Relaxed point defects in CuGaSnS4 (P4122)

Each is one defect in a periodic cell, named by the atoms that it adds and removes. Nearby atoms may have rearranged, and its site needn't be the most stable one. Unless it was free, the lattice is the bulk crystal's, which may come from another functional.

S in place of one Ga atom (Cu8Ga7S33Sn8, charge +1), loosely relaxed in r2SCAN+rVV10:
56
Lattice="-7.2308 -7.2308 0 7.2308 -7.2308 0 0 -7.2308 10.2107" pbc="T T T"
S 1.745 -10.92 0.035
Sn -3.62 -5.451 0.011
S -1.771 -7.189 0.095
S 5.538 -7.216 0.066
Cu -5.441 -9.046 1.303
Cu 1.828 -9.007 1.289
S -3.483 -12.712 2.53
S 0.002 -12.738 2.47
Sn -1.721 -10.834 2.522
S -3.515 -8.985 2.533
S 3.739 -8.967 2.532
S -0.012 -5.482 2.453
Ga -1.718 -14.462 2.595
S -0.022 -8.965 2.636
Ga -1.724 -7.223 2.554
S -3.502 -5.477 2.561
Sn -1.72 -3.619 2.562
S -0.028 -16.21 2.673
Cu 1.836 -12.659 3.82
Cu 1.844 -5.407 3.8
S -1.742 -14.48 5.026
S -1.747 -7.264 5.01
Ga 0.006 -16.194 5.121
S -5.487 -10.76 5.121
S -1.742 -10.756 5.085
S 1.753 -10.742 5.078
S 5.479 -10.739 5.124
Sn -3.615 -8.983 5.102
Ga 0 -8.961 5.083
Sn 3.614 -8.961 5.104
S 1.75 -14.494 5.196
S 1.743 -7.245 5.182
Cu 5.395 -12.656 6.385
Cu -1.841 -12.637 6.403
S 0.03 -8.982 7.534
S 0.026 -16.197 7.57
S 3.501 -12.709 7.638
Sn 1.723 -10.851 7.639
Ga 1.723 -7.24 7.617
Sn 1.729 -18.062 7.685
S 3.517 -16.214 7.67
Ga 1.726 -14.454 7.651
S -3.747 -12.714 7.669
S 3.497 -8.969 7.676
S -0.005 -5.509 7.736
S 0.013 -12.712 7.753
Cu -1.822 -16.237 8.917
Cu -1.787 -9.046 8.901
S -5.539 -14.449 10.134
S 1.77 -14.422 10.112
S -0.008 -20.052 10.195
S -1.746 -18.154 10.169
Ga -0.001 -12.722 10.209
Sn 3.614 -12.681 10.19
S -1.748 -10.929 10.207
S 1.746 -10.925 10.207

Cu in place of one S atom (Cu9Ga8S31Sn8, charge +1), relaxed in r2SCAN+rVV10:
56
Lattice="-7.2308 -7.2308 0 7.2308 -7.2308 0 0 -7.2308 10.2107" pbc="T T T"
Ga -0.004 -12.727 0.024
S -1.757 -10.893 0.012
Sn 3.59 -5.416 0.004
S 1.71 -10.861 0.069
S 5.441 -7.169 0.085
S -1.77 -7.134 0.118
S 1.639 -7.046 0.054
Sn -3.624 -5.35 0.086
S -1.685 -3.681 0.109
Cu -5.482 -8.997 1.24
Cu 1.778 -8.903 1.386
Cu 0.365 -6.521 2.008
S -0.035 -12.745 2.459
S 3.728 -9.047 2.485
Ga 5.389 -7.372 2.491
S -3.531 -12.695 2.556
Sn -1.737 -10.884 2.568
S -3.611 -9.072 2.558
Ga -2.094 -7.342 2.57
S -3.419 -5.408 2.618
S -0.025 -16.277 2.652
S -0.072 -8.812 2.694
Sn -0.949 -4.207 2.708
Cu 1.816 -12.623 3.806
Cu 2.046 -5.392 4.037
Sn 3.607 -9.013 4.943
S -1.784 -14.493 4.96
S -1.804 -7.227 5.029
Ga -0.054 -16.164 5.099
S 1.744 -14.495 5.136
S 5.539 -10.781 5.106
S -1.748 -10.72 5.115
S 1.709 -10.708 5.056
S -5.497 -10.728 5.163
Sn -3.632 -8.989 5.162
Ga -0.038 -8.874 5.154
S 1.741 -7.238 5.226
Cu -1.913 -12.659 6.319
Cu 5.407 -12.63 6.443
Ga 1.717 -14.414 7.521
S 0.023 -16.134 7.581
S 0.019 -12.672 7.57
Sn 1.775 -10.764 7.602
S 3.554 -8.958 7.592
S 0.03 -8.932 7.582
Sn 1.696 -18.035 7.731
S 3.485 -16.156 7.727
Ga -5.45 -14.413 7.687
S 3.479 -12.7 7.657
S -3.713 -12.639 7.708
S 0.02 -19.923 7.792
Cu -1.829 -16.223 8.932
Cu -1.803 -9.033 8.94
Ga -0.124 -12.595 9.85
S -5.447 -14.374 10.136
S 1.707 -10.896 10.168

Cu in place of one S atom (Cu9Ga8S31Sn8, charge +3), relaxed in r2SCAN+rVV10:
56
Lattice="-7.2308 -7.2308 0 7.2308 -7.2308 0 0 -7.2308 10.2107" pbc="T T T"
S 5.448 -7.195 0.103
S -1.724 -7.16 0.153
S 1.649 -7.061 0.248
Cu -5.511 -9.059 1.228
Cu 1.705 -9.216 1.275
S 0.014 -12.702 2.438
Ga -1.67 -14.415 2.541
S -3.473 -12.696 2.538
Sn -1.724 -10.861 2.536
Sn 5.315 -10.702 2.516
S -3.63 -9.067 2.542
S 3.62 -8.931 2.538
Ga -2.024 -7.426 2.524
S -0.058 -16.256 2.629
Cu 1.813 -7.159 2.621
S -3.472 -5.479 2.55
S -0.093 -8.921 2.651
Cu 1.851 -12.603 3.81
Cu 2.311 -5.322 4.193
S -1.757 -7.232 4.943
S -1.766 -14.484 4.979
Ga -0.057 -16.168 5.1
S 1.735 -14.498 5.088
S 5.482 -10.766 5.073
S -5.499 -10.692 5.135
S -1.773 -10.748 5.116
S 1.731 -10.716 5.083
Sn -3.615 -8.971 5.144
Ga -0.078 -8.996 5.121
Sn 3.611 -8.971 5.14
S 1.711 -7.272 5.054
Cu -1.886 -12.664 6.355
Cu 5.386 -12.657 6.363
Ga 1.725 -14.436 7.442
S 0.009 -8.941 7.54
S 0.021 -16.153 7.568
S -3.755 -12.71 7.635
S 0.016 -12.726 7.638
S 3.467 -12.725 7.628
Sn 1.734 -10.803 7.633
Sn 1.695 -18.053 7.669
S 3.478 -16.162 7.714
S 3.503 -8.939 7.672
Ga 1.688 -7.206 7.721
S -0.007 -5.478 7.725
Cu -1.807 -16.228 8.932
Cu -1.81 -9.03 8.934
Ga -0.041 -12.71 9.936
S -5.512 -14.433 10.129
Ga -0.044 -19.969 10.178
S -1.77 -18.155 10.179
S 1.721 -18.219 10.198
Sn -3.643 -12.738 10.178
Sn 3.603 -12.685 10.161
S -1.723 -10.968 10.206
S 1.684 -10.959 10.198

Cu in place of one S atom (Cu9Ga8S31Sn8, charge -1), loosely relaxed in r2SCAN+rVV10:
56
Lattice="-7.2308 -7.2308 0 7.2308 -7.2308 0 0 -7.2308 10.2107" pbc="T T T"
S -1.673 -7.24 0.02
S 5.449 -7.19 0.047
S -1.767 -3.722 0.007
Sn -3.746 -5.55 0.395
Cu 1.822 -8.962 1.209
Cu -5.514 -9.044 1.326
Ga -1.317 -7.341 2.319
S -0.047 -12.738 2.398
S 0.122 -5.526 2.391
Sn -1.766 -10.864 2.502
S -3.532 -8.871 2.489
S 3.668 -8.894 2.547
Ga 5.516 -7.305 2.495
S -3.501 -12.696 2.55
S 0.071 -9.097 2.655
S 7.115 -9.091 2.669
Sn -1.932 -3.826 2.667
Cu -3.368 -6.107 3.06
Cu 1.535 -12.608 3.949
Cu 1.872 -5.415 3.856
S -1.817 -7.137 4.855
S -1.723 -14.418 4.99
Ga -0.01 -16.19 5.073
S 1.767 -14.465 5.121
S -5.446 -10.74 5.087
S -1.745 -10.712 5.075
S 1.796 -10.715 5.071
Sn -3.603 -8.961 5.055
Ga 0.034 -8.955 5.115
Sn 3.668 -8.895 5.096
S 1.752 -7.232 5.216
S 5.504 -10.644 5.295
Cu -1.892 -12.603 6.416
Cu 5.411 -12.634 6.384
S 0.103 -16.161 7.522
S 0.022 -8.974 7.517
S 3.571 -16.174 7.612
S 3.51 -12.711 7.624
Sn 1.771 -10.814 7.638
S -3.694 -16.183 7.663
Ga -5.456 -14.423 7.687
Ga 1.749 -14.431 7.653
S -7.187 -12.691 7.698
S 0.037 -12.666 7.694
Sn -5.41 -10.843 7.668
S -3.702 -12.722 7.806
Cu -1.722 -16.296 8.884
Cu -1.771 -9.066 8.934
Ga -0.025 -19.956 10.115
S -5.649 -14.518 10.07
S 1.72 -14.388 10.077
Ga -0.068 -12.611 10.135
S -1.77 -18.182 10.156
S 1.666 -18.098 10.182
Sn 3.582 -12.723 10.2
S 1.768 -10.906 10.187

Cu in place of one S atom (Cu9Ga8S31Sn8, charge +2, atomic moments summing to 0.7 μB), loosely relaxed in r2SCAN+rVV10:
56
Lattice="-7.2308 -7.2308 0 7.2308 -7.2308 0 0 -7.2308 10.2107" pbc="T T T"
S 5.433 -7.192 0.083
S -1.742 -7.146 0.15
S 1.637 -7.057 0.243
Cu -5.501 -9.034 1.222
Cu 1.788 -9.213 1.293
S -0.022 -12.703 2.433
Ga -1.699 -14.467 2.53
S -3.482 -12.711 2.539
Sn -1.716 -10.855 2.532
S -3.625 -9.09 2.539
S 3.753 -9.066 2.528
Ga -2.065 -7.395 2.519
S -3.556 -5.522 2.545
S -0.083 -8.895 2.64
Cu 1.866 -7.193 2.624
Sn -1.625 -3.694 2.559
S -0.014 -16.154 2.656
Cu 1.792 -12.622 3.815
Cu 2.297 -5.322 4.193
S -1.767 -7.22 4.943
S -1.79 -14.469 4.983
Ga -0.079 -16.142 5.108
S 1.725 -14.486 5.121
S -5.511 -10.69 5.133
S -1.779 -10.735 5.115
S 1.716 -10.723 5.08
Sn -3.629 -8.961 5.135
Ga -0.075 -8.98 5.102
Sn 3.627 -9.008 5.102
S 1.728 -7.283 5.051
S 5.479 -10.728 5.184
Cu 5.372 -12.662 6.395
Cu -1.898 -12.648 6.354
Ga 1.717 -14.43 7.47
S 0.01 -8.925 7.524
S 0.021 -16.139 7.587
S -3.763 -12.699 7.636
S 0.014 -12.718 7.63
S 3.457 -12.72 7.639
Sn 1.725 -10.792 7.632
Sn 1.685 -18.048 7.667
S 3.467 -16.155 7.702
S 3.494 -8.935 7.66
Ga 1.708 -7.201 7.71
S -0.004 -5.481 7.727
Cu -1.822 -16.225 8.93
Cu -1.814 -9.02 8.881
Ga -0.084 -12.678 9.93
S -5.509 -14.424 10.113
S -1.751 -10.955 10.124
Ga -0.053 -19.981 10.177
S -1.781 -18.15 10.175
S 1.7 -18.202 10.197
Sn -3.65 -12.694 10.204
Sn 3.584 -12.679 10.173
S 1.666 -10.946 10.203

Cu in place of one Ga atom (Cu9Ga7S32Sn8, charge -2), relaxed in r2SCAN+rVV10:
56
Lattice="-7.2308 -7.2308 0 7.2308 -7.2308 0 0 -7.2308 10.2107" pbc="T T T"
S 1.754 -10.925 0.012
Sn -3.689 -5.492 0.008
S 1.759 -3.73 0.007
S -1.755 -7.181 0.096
S 5.48 -7.218 0.1
Cu -5.381 -9.048 1.248
Cu 1.86 -9.021 1.254
Ga -1.685 -14.424 2.508
S -0.022 -12.714 2.486
Sn -1.688 -10.871 2.5
Ga -1.735 -7.238 2.539
S -0.031 -5.478 2.462
Sn -1.744 -3.601 2.534
S -0.004 -16.211 2.639
S -3.52 -12.699 2.562
S -3.504 -8.987 2.55
S -0.002 -8.964 2.639
S 3.719 -8.966 2.561
S -3.525 -5.474 2.576
Cu 1.812 -5.41 3.825
Cu 1.778 -12.648 3.855
S -1.742 -14.483 5.003
S -1.75 -7.264 4.997
Ga 0.001 -16.187 5.103
S -5.485 -10.743 5.108
S -1.743 -10.74 5.093
S 1.752 -10.738 5.104
S 5.481 -10.735 5.097
Sn -3.618 -8.989 5.105
Ga 0.004 -8.956 5.103
Sn 3.614 -8.95 5.109
S 1.75 -14.493 5.207
S 1.743 -7.251 5.203
Cu 5.449 -12.646 6.349
Cu -1.809 -12.638 6.378
S 0.006 -16.195 7.569
S -3.707 -12.701 7.643
S 3.525 -12.706 7.629
S 0.005 -8.98 7.569
Sn 1.695 -18.097 7.702
S 3.504 -16.218 7.659
Ga 1.737 -14.468 7.664
S -7.204 -12.711 7.71
S 0.033 -12.706 7.742
Sn 1.746 -10.829 7.666
S 3.516 -8.97 7.655
Ga 1.688 -7.197 7.695
Cu -1.851 -16.263 8.959
Cu -1.852 -9.056 8.957
S -5.487 -14.443 10.105
S 1.753 -14.409 10.11
Cu -0.017 -20.017 10.185
S -1.742 -18.171 10.19
Ga -0.001 -12.729 10.209
Sn 3.685 -12.724 10.199
S -1.756 -10.966 10.196

Cu in place of one Ga atom (Cu9Ga7S32Sn8, charge -1, atomic moments summing to 0.8 μB), relaxed in r2SCAN+rVV10:
56
Lattice="-7.2308 -7.2308 0 7.2308 -7.2308 0 0 -7.2308 10.2107" pbc="T T T"
S 1.794 -10.904 0.013
Sn -3.659 -5.489 0.006
Ga 0 -5.498 0
S 1.759 -3.723 0.002
S -1.752 -7.189 0.097
S 5.45 -7.234 0.089
Cu -5.395 -9.045 1.258
Cu 1.847 -9.011 1.27
S -0.012 -12.72 2.386
Ga -1.71 -14.458 2.492
Sn -1.712 -10.854 2.503
S -3.508 -8.987 2.547
Ga -1.726 -7.23 2.547
S -0.02 -5.481 2.465
Sn -1.736 -3.613 2.548
S -0.013 -16.219 2.639
S -3.513 -12.704 2.557
S -0.012 -8.965 2.64
S 3.719 -8.975 2.561
S -3.512 -5.477 2.574
Cu 1.778 -12.647 3.801
Cu 1.819 -5.413 3.828
S -1.733 -14.478 4.988
S -1.744 -7.259 5.015
Ga 0.001 -16.188 5.101
S -5.493 -10.75 5.118
S -1.736 -10.75 5.086
S 1.749 -10.743 5.094
S 5.484 -10.742 5.115
Sn -3.615 -8.984 5.099
Ga 0.002 -8.957 5.102
Sn 3.618 -8.949 5.106
S 1.745 -14.488 5.187
S 1.737 -7.248 5.216
Cu -1.816 -12.644 6.378
Cu 5.452 -12.65 6.402
S 0.015 -16.192 7.563
S 3.511 -16.213 7.646
S -3.717 -12.705 7.647
S 3.513 -12.708 7.631
S 0.013 -8.986 7.566
Sn 1.718 -18.077 7.706
Ga 1.727 -14.457 7.655
S 0.021 -12.708 7.742
Sn 1.735 -10.843 7.662
S 3.511 -8.971 7.655
Ga 1.703 -7.218 7.704
S 0.012 -19.943 7.815
Cu -1.836 -16.259 8.939
Cu -1.843 -9.064 8.94
S -5.483 -14.435 10.118
S 1.744 -14.414 10.109
Cu -0.004 -19.953 10.205
S -1.756 -18.164 10.187
Sn 3.66 -12.732 10.198
S -1.747 -10.962 10.204

Cu in place of one Sn atom (Cu9Ga8S32Sn7, charge -3), relaxed in r2SCAN+rVV10:
56
Lattice="-7.2308 -7.2308 0 7.2308 -7.2308 0 0 -7.2308 10.2107" pbc="T T T"
Ga 0.135 -12.74 0.025
S 1.802 -10.977 0.033
Cu -3.619 -5.509 0.001
S 1.738 -3.728 0.008
S -1.809 -7.17 0.069
S 5.503 -7.183 0.095
Cu -5.491 -9.03 1.23
Cu 1.733 -9.048 1.231
Ga -1.813 -7.187 2.447
S -0.031 -5.479 2.449
Ga -1.719 -14.477 2.538
S -0.012 -12.715 2.491
Sn -1.726 -10.831 2.533
S -3.557 -8.999 2.532
S 3.674 -8.963 2.533
S -3.544 -5.486 2.456
Sn -1.819 -3.659 2.454
S -0.053 -16.236 2.649
S -3.509 -12.712 2.564
S -0.048 -8.945 2.651
Cu 1.885 -12.653 3.837
Cu 1.806 -5.419 3.814
S -1.737 -14.497 5.005
S -1.753 -7.247 4.989
Ga 0.005 -16.238 5.105
S -5.472 -10.757 5.12
S 5.479 -10.754 5.082
S -1.741 -10.745 5.108
S 1.747 -10.748 5.093
Sn -3.613 -8.973 5.102
Sn 3.615 -8.973 5.104
Ga 0.004 -8.916 5.105
S 1.743 -14.495 5.199
S 1.76 -7.246 5.213
Cu -1.878 -12.653 6.363
Cu 5.431 -12.647 6.385
S 0.062 -16.235 7.56
S 3.516 -12.709 7.638
S 0.054 -8.943 7.557
Sn 1.825 -18.12 7.747
S 3.562 -16.193 7.671
Ga 1.727 -14.476 7.667
S -7.194 -12.71 7.749
S -3.68 -12.715 7.746
S 0.019 -12.713 7.709
Sn 1.732 -10.829 7.667
S 3.563 -8.999 7.675
Ga -5.409 -14.416 7.752
Cu -1.733 -16.261 8.976
Cu -1.728 -9.046 8.973
S -5.418 -14.403 10.132
S 1.732 -14.414 10.11
S -1.735 -18.191 10.194
Ga -0.133 -12.737 10.172
Sn 3.618 -12.721 10.207
S -1.798 -10.974 10.169

Cu in place of one Sn atom (Cu9Ga8S32Sn7, charge -2, atomic moments summing to 0.8 μB), loosely relaxed in r2SCAN+rVV10:
56
Lattice="-7.2308 -7.2308 0 7.2308 -7.2308 0 0 -7.2308 10.2107" pbc="T T T"
Ga 0.117 -12.74 0.027
S 1.801 -10.979 0.039
S 1.742 -3.729 0.004
S -1.805 -7.165 0.063
S 5.499 -7.182 0.098
Cu 1.753 -9.05 1.235
Cu -5.475 -9.028 1.234
Ga -1.787 -7.208 2.445
S -3.537 -5.494 2.417
Sn -1.792 -3.636 2.445
Ga -1.723 -14.475 2.545
S -0.027 -12.712 2.494
Sn -1.731 -10.834 2.543
S -3.551 -9.007 2.54
S 3.681 -8.962 2.536
S -0.031 -5.479 2.45
S -3.513 -12.709 2.562
S -0.043 -16.223 2.652
S -0.039 -8.963 2.652
Cu 1.889 -12.652 3.799
Cu 1.805 -5.416 3.821
S -1.744 -14.493 5.021
S -1.76 -7.241 4.972
Ga 0.004 -16.233 5.105
S -5.464 -10.763 5.142
S 5.472 -10.763 5.061
S -1.751 -10.746 5.121
S 1.758 -10.746 5.086
Sn -3.611 -8.972 5.101
Sn 3.621 -8.972 5.095
Ga 0.003 -8.915 5.104
S 1.752 -14.493 5.181
S 1.767 -7.242 5.23
Cu -1.882 -12.653 6.403
Cu 5.432 -12.646 6.381
S 0.05 -16.222 7.558
S 3.519 -12.709 7.637
S 0.046 -8.961 7.552
S 3.555 -16.194 7.661
Ga 1.73 -14.474 7.659
S 0.032 -12.714 7.708
Sn 1.734 -10.836 7.666
S 3.555 -9.007 7.657
Sn 1.798 -18.101 7.757
Ga -5.438 -14.436 7.759
S -7.194 -12.708 7.752
S -3.686 -12.724 7.786
Cu -1.755 -16.258 8.97
Cu -1.748 -9.046 8.965
S -5.427 -14.401 10.138
S 1.732 -14.414 10.105
S -1.735 -18.189 10.205
Cu -3.614 -12.726 10.209
Ga -0.114 -12.734 10.175
Sn 3.616 -12.721 10.205
S -1.789 -10.971 10.166

Ga in place of one S atom (Cu8Ga9S31Sn8, charge +1), relaxed in r2SCAN+rVV10:
56
Lattice="-7.2308 -7.2308 0 7.2308 -7.2308 0 0 -7.2308 10.2107" pbc="T T T"
S 1.689 -10.907 0.025
Sn -3.669 -5.398 0.037
S 1.646 -3.757 0.005
S 5.457 -7.208 0.064
S -1.739 -7.125 0.152
Cu -5.484 -9.051 1.218
Cu 1.872 -9.028 1.352
S -0.025 -12.741 2.439
Ga 0.847 -6.304 2.42
Sn -1.694 -10.884 2.538
S -3.613 -9.13 2.527
S 3.829 -9.136 2.52
Ga -2.148 -7.353 2.533
Ga 5.496 -7.358 2.505
S -3.434 -12.754 2.554
S -0.047 -8.866 2.643
S -3.611 -5.516 2.56
Sn -1.35 -3.939 2.613
S 0.018 -16.179 2.685
Cu 1.749 -12.679 3.832
Cu 2.289 -5.424 4.179
S -1.761 -7.218 4.946
S -1.783 -14.487 4.987
Sn 3.66 -9.056 5.039
Ga -0.063 -16.147 5.114
S -5.49 -10.745 5.135
S -1.747 -10.721 5.096
S 1.725 -10.74 5.06
Sn -3.632 -8.99 5.125
Ga -0.012 -8.935 5.098
S 1.745 -14.504 5.178
S 5.52 -10.738 5.207
S 1.805 -7.3 5.257
Cu -1.912 -12.642 6.319
Cu 5.398 -12.673 6.427
S 0.025 -8.958 7.538
S 0.029 -16.16 7.591
Ga 1.74 -14.462 7.58
S 0.024 -12.711 7.556
S 3.481 -12.718 7.649
Sn 1.754 -10.804 7.609
Sn 1.697 -18.07 7.688
S 3.494 -16.18 7.674
S -3.731 -12.69 7.675
S 3.539 -8.998 7.669
Ga 1.771 -7.234 7.696
S -7.214 -12.726 7.76
Cu -1.804 -9.02 8.858
Cu -1.806 -16.237 8.957
Ga -0.177 -12.604 9.821
S -5.474 -14.431 10.107
S -1.785 -10.921 10.122
Ga -0.022 -19.993 10.197
S -1.772 -18.16 10.199
S 1.676 -14.376 10.193
Sn 3.598 -12.712 10.188

Ga in place of one S atom (Cu8Ga9S31Sn8, charge +3), relaxed in r2SCAN+rVV10:
56
Lattice="-7.2308 -7.2308 0 7.2308 -7.2308 0 0 -7.2308 10.2107" pbc="T T T"
S -1.757 -10.91 0.004
S 1.726 -10.927 0.026
S 1.679 -3.76 0.008
S -1.737 -3.703 0.012
S 5.469 -7.185 0.111
S -1.711 -7.136 0.156
Cu -5.508 -9.069 1.224
Cu 1.757 -9.027 1.281
Ga 0.814 -6.383 2.363
S -3.47 -12.716 2.546
S 0.004 -12.7 2.458
Sn -1.729 -10.868 2.546
Sn 5.34 -10.706 2.544
S -3.618 -9.078 2.54
Ga -2.056 -7.391 2.544
S -0.04 -16.247 2.641
Ga -1.697 -14.442 2.553
S 3.653 -8.922 2.562
S -3.49 -5.466 2.562
S -0.047 -8.885 2.661
Cu 1.83 -12.605 3.841
Cu 2.235 -5.416 4.147
S -1.752 -14.484 4.995
S -1.747 -7.222 4.951
Ga -0.029 -16.176 5.109
S 1.75 -14.498 5.124
S 5.5 -10.768 5.087
S -5.485 -10.724 5.135
S -1.747 -10.721 5.095
S 1.746 -10.698 5.082
Sn -3.619 -8.979 5.148
Ga -0.029 -8.943 5.144
Sn 3.633 -8.965 5.161
S 1.757 -7.261 5.266
Cu -1.892 -12.637 6.325
Cu 5.399 -12.65 6.38
Ga 1.734 -14.445 7.518
S 0.025 -16.163 7.563
S 0.016 -12.7 7.589
S 3.483 -12.708 7.627
Sn 1.749 -10.801 7.629
S 0.015 -8.957 7.573
Sn 1.707 -18.052 7.688
S -3.703 -16.204 7.708
S 3.499 -16.165 7.703
S -3.727 -12.682 7.667
Ga 1.713 -7.208 7.718
S 0.003 -19.926 7.76
Cu -1.814 -9.013 8.935
Cu -1.788 -16.227 8.954
Ga -0.086 -12.657 9.865
S -5.492 -14.421 10.137
Ga -0.021 -19.95 10.201
S 1.699 -14.372 10.191
Sn -3.655 -12.692 10.198
Sn 3.63 -12.693 10.16

Ga in place of one S atom (Cu8Ga9S31Sn8, charge -1), loosely relaxed in r2SCAN+rVV10:
56
Lattice="-7.2308 -7.2308 0 7.2308 -7.2308 0 0 -7.2308 10.2107" pbc="T T T"
S -1.63 -7.249 0.078
S 5.475 -7.202 0.073
Sn -3.599 -5.478 0.098
Cu 1.826 -8.984 1.223
Cu -5.466 -9.036 1.294
S -0.073 -12.746 2.45
Ga -1.338 -7.369 2.42
S 0.143 -5.546 2.394
Sn -1.782 -10.88 2.543
S -3.489 -8.874 2.472
S 3.679 -8.936 2.546
Ga 5.482 -7.286 2.529
Sn -1.744 -3.744 2.536
S -3.527 -12.715 2.553
S -0.062 -16.28 2.67
S 0.084 -9.128 2.67
Ga 3.423 -12.689 2.769
Cu 1.871 -5.446 3.881
Cu 1.49 -12.664 4.051
S -1.745 -7.175 4.867
S -1.749 -14.454 5.01
Sn -3.62 -8.925 5.04
Ga -0.045 -16.224 5.133
S -5.459 -10.75 5.087
S -1.771 -10.715 5.104
S 1.736 -10.734 5.138
Ga 0.007 -8.96 5.136
Sn 3.649 -8.954 5.093
S 1.675 -14.526 5.242
S 5.497 -10.687 5.223
S 1.757 -7.262 5.222
Cu 5.423 -12.652 6.372
Cu -1.831 -12.626 6.419
S 0.014 -8.951 7.531
S 0.037 -16.206 7.579
S 3.549 -16.198 7.617
S 3.518 -12.723 7.622
Sn 1.759 -18.069 7.655
S -3.701 -16.188 7.676
Ga 1.742 -14.481 7.667
S -7.197 -12.707 7.717
S -3.708 -12.723 7.723
S 0.051 -12.698 7.708
Sn 1.763 -10.82 7.669
Ga 1.733 -7.229 7.687
Cu -1.774 -16.319 8.94
Cu -1.78 -9.004 8.885
S -5.581 -14.487 10.068
S 1.765 -14.41 10.08
Ga 0.009 -12.675 10.14
S -1.647 -10.913 10.121
Ga 0.018 -19.968 10.163
S -1.751 -18.197 10.194
S 1.681 -18.103 10.168
Sn 3.625 -12.73 10.184
S 1.801 -10.924 10.203

Ga in place of one S atom (Cu8Ga9S31Sn8, charge -3), loosely relaxed in r2SCAN+rVV10:
56
Lattice="-7.2308 -7.2308 0 7.2308 -7.2308 0 0 -7.2308 10.2107" pbc="T T T"
S -1.756 -10.947 0.007
S 1.686 -10.871 0.042
Sn 3.631 -5.485 0.005
Ga 0.074 -12.74 0.058
S 5.495 -7.18 0.101
Sn -3.541 -5.502 0.151
Cu -5.593 -9.11 1.319
Cu 1.751 -8.961 1.291
Ga -1.409 -7.091 2.299
S 0.254 -5.433 2.357
S -0.037 -12.694 2.502
Sn -1.807 -3.757 2.54
Ga -1.745 -14.481 2.575
S -3.477 -12.711 2.579
Sn -1.804 -10.798 2.573
S -3.685 -9.067 2.566
S 3.644 -8.868 2.56
S -0.123 -16.256 2.717
S -0.039 -8.949 2.689
Ga -3.486 -5.942 2.842
Cu 1.728 -12.708 3.935
Cu 1.926 -5.429 3.914
S -1.756 -14.46 5.054
S -1.741 -10.73 5.139
S 1.746 -10.734 5.071
Sn 3.633 -8.969 5.077
Sn -3.609 -8.944 5.09
Ga -0.05 -16.25 5.168
S -5.456 -10.774 5.175
Ga -0.049 -8.868 5.153
S -1.767 -7.22 5.155
S 1.68 -14.526 5.278
S 5.496 -10.709 5.273
S 1.753 -7.235 5.263
Cu -1.849 -12.626 6.445
Cu 5.448 -12.626 6.534
S 0.05 -16.225 7.597
Sn 1.773 -10.837 7.616
S 0.052 -8.972 7.55
Sn 1.78 -18.078 7.742
S 3.548 -16.215 7.672
Ga 1.743 -14.489 7.69
S 0.06 -12.692 7.695
S 3.518 -12.709 7.658
S 3.529 -8.974 7.662
Ga 1.746 -7.235 7.741
S 0.055 -19.936 7.819
S -3.705 -12.726 7.764
Cu -1.781 -16.366 8.885
Cu -1.746 -8.975 8.894
S -5.56 -14.523 10.119
S -1.551 -14.465 10.127
S 1.782 -14.409 10.092
Ga 0.023 -12.622 10.127
S -1.631 -10.878 10.111
S 1.796 -10.923 10.167

Ga in place of one S atom (Cu8Ga9S31Sn8, charge +2, atomic moments summing to 0.7 μB), relaxed in r2SCAN+rVV10:
56
Lattice="-7.2308 -7.2308 0 7.2308 -7.2308 0 0 -7.2308 10.2107" pbc="T T T"
S -1.771 -10.907 0.002
S 1.7 -10.904 0.035
S 1.674 -7.12 0.026
Sn -3.67 -5.415 0.013
S 1.655 -3.744 0.006
S 5.456 -7.185 0.09
S -1.733 -7.117 0.152
Cu -5.491 -9.046 1.217
Cu 1.832 -9.017 1.343
Ga 0.78 -6.282 2.382
S -0.022 -12.714 2.452
Sn -1.714 -10.871 2.547
S -3.617 -9.112 2.536
S 3.786 -9.073 2.536
Ga -2.12 -7.369 2.535
Ga 5.503 -7.293 2.529
S -3.466 -12.733 2.554
S -3.571 -5.501 2.558
Sn -1.59 -3.714 2.589
S 0.01 -16.176 2.67
S -0.048 -8.853 2.656
Cu 1.776 -12.632 3.836
Cu 2.232 -5.406 4.154
S -1.76 -7.208 4.949
S -1.77 -14.477 4.991
Ga -0.046 -16.152 5.118
S 1.747 -14.491 5.149
S -5.49 -10.722 5.144
S -1.749 -10.711 5.099
S 1.732 -10.71 5.071
Sn -3.626 -8.973 5.142
Sn 3.653 -9.011 5.088
Ga -0.023 -8.924 5.118
S 5.515 -10.742 5.186
S 1.782 -7.275 5.25
Cu -1.908 -12.631 6.32
Cu 5.394 -12.658 6.42
Ga 1.732 -14.437 7.537
S 0.027 -16.143 7.588
S 0.02 -12.698 7.563
S 3.475 -12.706 7.646
Sn 1.749 -10.789 7.62
S 0.018 -8.942 7.553
Sn 1.697 -18.047 7.699
S 3.489 -16.155 7.696
S -3.735 -12.673 7.668
S 3.529 -8.972 7.679
Ga 1.743 -7.206 7.702
S 0.01 -19.931 7.766
Cu -1.812 -9.001 8.887
Cu -1.806 -16.221 8.956
Ga -0.149 -12.61 9.828
S -5.486 -14.417 10.118
S -1.771 -10.914 10.149
Ga -0.026 -19.965 10.203
Sn 3.605 -12.69 10.183
